Relaxed structures: I4/mmm In(101) on R-3m B6As(10-11)

11 cells of In(101) on 4 of B6As(10-11), with [1-2-1] along [10-1-2]; the film is strained by +3.7% and −2.2% in the plane and −0.9% along its normal. The learned potential PET-MAD placed the film on the substrate, for up to three pairs of terminations. DFT then relaxed up to 6 Å on each side of the interface, with the rest of the substrate held and the rest of the film rigid, and the same atoms of each slab alone.

The interface (As32B192In55), relaxed in r2SCAN+rVV10:
279
Lattice="7.0838 5.0061 0 -7.0756 10.0122 0 0 0 44.8" pbc="T T F"
As 0.724 4.26 6.568
As -2.814 9.266 6.568
As 2.497 9.266 6.568
As -1.041 14.273 6.568
B 3.371 2.381 7.432
B -0.167 7.388 7.432
B 5.144 7.388 7.432
B 1.606 12.394 7.432
B -1.527 6.423 7.515
B 3.784 6.424 7.515
B -5.065 11.43 7.515
B 0.246 11.43 7.515
B 1.818 3.082 7.846
B -0.021 5.69 7.847
B 5.289 5.69 7.847
B -1.72 8.088 7.846
B 3.591 8.088 7.846
B -3.559 10.696 7.847
B 1.752 10.696 7.847
B 0.053 13.094 7.846
B -0.822 1.945 8.715
B -1.983 3.584 8.715
B 3.328 3.584 8.715
B -4.359 6.951 8.715
B 0.951 6.951 8.715
B -5.521 8.59 8.715
B -0.21 8.59 8.715
B -2.587 11.957 8.715
B 0.895 1.801 8.799
B -1.541 5.248 8.801
B 3.769 5.248 8.801
B -2.643 6.807 8.799
B 2.668 6.807 8.799
B -5.079 10.254 8.801
B 0.232 10.254 8.801
B -0.87 11.813 8.799
B 1.877 3.042 9.614
B -0.042 5.763 9.614
B 5.268 5.763 9.614
B -1.661 8.048 9.614
B 3.65 8.048 9.614
B -3.58 10.769 9.614
B 1.731 10.769 9.614
B 0.112 13.054 9.614
B 3.435 2.43 10.075
B -0.103 7.436 10.075
B 5.208 7.436 10.075
B 1.67 12.442 10.075
B 1.99 1.407 10.299
B -1.548 6.413 10.299
B 3.763 6.413 10.299
B 0.225 11.419 10.299
As 0.897 4.388 10.701
As 6.207 4.388 10.701
As -2.641 9.394 10.701
As 2.67 9.394 10.701
As -0.882 3.13 11.659
As 4.429 3.13 11.659
As -4.42 8.136 11.659
As 0.891 8.136 11.659
B 1.575 1.113 12.019
B -1.962 6.12 12.019
B 3.348 6.12 12.019
B -0.189 11.126 12.019
B 0.111 0.078 12.272
B -3.427 5.085 12.272
B 1.884 5.085 12.272
B -1.654 10.091 12.272
B 0.074 1.746 12.73
B -1.868 4.493 12.73
B 3.443 4.493 12.73
B -3.464 6.752 12.73
B 1.847 6.752 12.73
B -5.406 9.499 12.73
B -0.095 9.499 12.73
B -1.691 11.758 12.73
B 1.575 2.276 13.521
B -0.866 5.731 13.521
B 4.444 5.731 13.521
B -1.962 7.282 13.521
B 3.348 7.282 13.521
B -4.404 10.737 13.521
B 0.907 10.737 13.521
B -0.189 12.288 13.521
B 1.979 3.989 13.669
B 0.883 5.54 13.669
B 6.193 5.54 13.669
B -1.559 8.995 13.669
B 3.752 8.995 13.669
B -2.655 10.546 13.669
B 2.656 10.546 13.669
B 0.214 14.001 13.669
B 0.111 1.772 14.459
B -1.831 4.519 14.459
B 3.48 4.519 14.459
B -3.427 6.778 14.459
B 1.884 6.778 14.459
B -5.369 9.525 14.459
B -0.058 9.525 14.459
B -1.654 11.784 14.459
B 1.67 1.18 14.917
B -1.868 6.186 14.917
B 3.443 6.186 14.917
B -0.095 11.193 14.917
B 0.206 0.145 15.171
B -3.332 5.152 15.171
B 1.979 5.152 15.171
B -1.559 10.158 15.171
As -0.875 3.135 15.531
As 4.436 3.135 15.531
As -4.412 8.141 15.531
As 0.898 8.141 15.531
As 2.656 1.877 16.505
As -0.882 6.883 16.505
As 4.429 6.883 16.505
As 0.891 11.889 16.505
B 1.575 4.867 16.866
B 6.886 4.867 16.866
B -1.962 9.873 16.866
B 3.348 9.873 16.866
B 0.111 3.832 17.119
B 5.422 3.832 17.119
B -3.427 8.838 17.119
B 1.884 8.838 17.119
B 1.67 3.24 17.577
B 0.074 5.499 17.577
B 5.385 5.499 17.577
B -1.868 8.246 17.577
B 3.443 8.246 17.577
B -3.464 10.505 17.577
B 1.847 10.505 17.577
B -0.095 13.252 17.577
B -0.198 1.023 18.367
B -2.639 4.478 18.367
B 2.671 4.478 18.367
B -3.735 6.029 18.367
B 1.575 6.029 18.367
B -6.177 9.484 18.367
B -0.866 9.484 18.367
B -1.962 11.035 18.367
B 0.206 2.736 18.516
B -0.89 4.287 18.516
B 4.42 4.287 18.516
B -3.332 7.742 18.516
B 1.979 7.742 18.516
B -4.428 9.293 18.516
B 0.883 9.293 18.516
B -1.559 12.748 18.516
B 1.707 3.266 19.306
B 0.111 5.525 19.306
B 5.422 5.525 19.306
B -1.831 8.272 19.306
B 3.48 8.272 19.306
B -3.427 10.531 19.306
B 1.884 10.531 19.306
B -0.058 13.278 19.306
B 1.67 4.934 19.764
B 6.981 4.934 19.764
B -1.868 9.94 19.764
B 3.443 9.94 19.764
B 0.206 3.899 20.017
B 5.516 3.899 20.017
B -3.332 8.905 20.017
B 1.979 8.905 20.017
As 2.662 1.882 20.369
As -0.873 6.888 20.369
As 4.435 6.888 20.37
As 0.9 11.895 20.369
As 0.885 0.627 21.347
As -2.648 5.631 21.344
As 2.658 5.633 21.348
As -0.876 10.639 21.344
B -0.203 3.61 21.728
B 5.104 3.612 21.724
B -3.741 8.614 21.723
B 1.572 8.613 21.728
B -1.663 2.579 21.951
B 3.647 2.579 21.95
B -5.198 7.583 21.951
B 0.113 7.583 21.95
B -0.103 1.977 22.426
B 3.599 4.25 22.426
B -1.708 4.251 22.426
B -3.636 6.981 22.419
B 1.671 6.981 22.43
B -5.244 9.257 22.422
B 0.068 9.256 22.421
B -1.865 11.992 22.416
B 0.877 3.218 23.245
B -0.211 4.76 23.245
B 5.097 4.763 23.239
B -2.654 8.225 23.231
B 2.653 8.223 23.247
B -3.744 9.766 23.233
B 1.567 9.763 23.24
B -0.885 13.236 23.233
B 2.621 3.041 23.327
B 0.204 6.462 23.326
B 5.515 6.463 23.322
B 4.395 8.05 23.324
B -0.913 8.05 23.319
B -3.327 11.466 23.32
B 1.985 11.464 23.323
B 0.859 13.057 23.322
B -0.07 1.971 24.169
B -1.701 4.286 24.17
B 3.608 4.284 24.171
B -3.593 6.976 24.162
B 1.704 6.975 24.177
B -5.233 9.293 24.165
B 0.078 9.292 24.163
B -1.826 11.991 24.154
B 5.146 3.638 24.638
B -3.692 8.639 24.629
B -1.603 2.622 24.692
B -0.169 3.635 24.651
B -5.124 7.631 24.687
B 0.171 7.632 24.694
B 1.612 8.644 24.653
B -3.357 12.632 24.691
As -0.841 10.675 25.344
As 2.667 5.634 25.378
As -2.623 5.655 25.369
As -6.163 10.654 25.364
In 0.778 4.282 26.615
In 4.525 6.984 26.633
In -2.726 9.35 26.58
In 2.528 9.385 26.606
In -0.955 14.308 26.579
In -0.787 7.031 26.673
In -4.237 11.901 26.668
In 1.036 12.004 26.695
In -4.443 8.835 28.934
In 1.524 2.59 29.078
In 4.954 5.386 29.086
In -0.192 5.616 29.139
In 3.629 8.322 29.144
In -0.768 12.575 29.13
In -1.28 8.991 29.16
In 1.583 10.651 29.348
In -2.802 6.388 30.465
In -3.123 11.379 30.461
In -0.98 3.064 30.609
In 2.534 4.931 30.579
In 1.125 7.871 30.632
In -6.619 10.051 30.569
In 3.944 3.501 33.02
In 0.725 3.956 33.02
In -2.493 4.411 33.02
In 5.876 6.232 33.02
In 2.658 6.687 33.02
In -0.561 7.142 33.02
In -3.779 7.597 33.02
In 1.372 9.873 33.02
In -1.846 10.328 33.02
In -5.065 10.783 33.02
In 0.086 13.058 33.02
In 2.238 2.693 35.618
In -0.98 3.148 35.618
In 4.171 5.423 35.618
In 0.952 5.878 35.618
In -2.266 6.333 35.618
In 2.885 8.609 35.618
In -0.333 9.064 35.618
In -3.552 9.519 35.618
In -6.77 9.974 35.618
In 1.599 11.795 35.618
In -1.619 12.25 35.618
In 0.5 1.88 38.296
In 5.651 4.155 38.296
In 2.432 4.61 38.296
In -0.786 5.066 38.296
In 4.365 7.341 38.296
In 1.146 7.796 38.296
In -2.072 8.251 38.296
In -5.29 8.706 38.296
In 3.079 10.527 38.296
In -0.139 10.982 38.296
In -3.358 11.437 38.296

The strained slab of I4/mmm In(101) alone (In55), relaxed in r2SCAN+rVV10:
55
Lattice="7.0838 5.0061 0 -7.0756 10.0122 0 0 0 24" pbc="T T F"
In 2.308 2.988 6.75
In -0.914 3.447 6.75
In 0.364 0.269 6.755
In 4.229 5.722 6.755
In 1.01 6.172 6.755
In -2.209 6.633 6.754
In 2.948 8.9 6.759
In -0.272 9.355 6.76
In -3.493 9.814 6.754
In 1.658 12.085 6.751
In -1.553 12.549 6.754
In 0.575 2.092 9.386
In 5.724 4.364 9.386
In 2.505 4.813 9.385
In -0.719 5.27 9.385
In -3.936 5.729 9.386
In 4.438 7.546 9.386
In 1.218 7.997 9.389
In -2.002 8.458 9.389
In -5.22 8.913 9.382
In -0.068 11.189 9.386
In -3.284 11.641 9.386
In 4.006 3.504 11.999
In 0.788 3.959 11.999
In -2.43 4.414 11.999
In 5.939 6.235 11.999
In 2.721 6.69 11.999
In -0.498 7.145 11.999
In -3.716 7.6 11.999
In 1.435 9.876 11.999
In -1.784 10.331 11.999
In -5.002 10.786 11.999
In 0.149 13.061 11.999
In 2.301 2.696 14.598
In -0.918 3.151 14.598
In 4.234 5.426 14.598
In 1.015 5.881 14.598
In -2.203 6.336 14.598
In 2.948 8.612 14.598
In -0.271 9.067 14.598
In -3.489 9.522 14.598
In -6.707 9.977 14.598
In 1.662 11.798 14.598
In -1.556 12.253 14.598
In 0.562 1.883 17.276
In 5.713 4.158 17.276
In 2.495 4.613 17.276
In -0.723 5.069 17.276
In 4.428 7.344 17.276
In 1.209 7.799 17.276
In -2.009 8.254 17.276
In -5.228 8.709 17.276
In 3.142 10.53 17.276
In -0.076 10.985 17.276
In -3.295 11.44 17.276
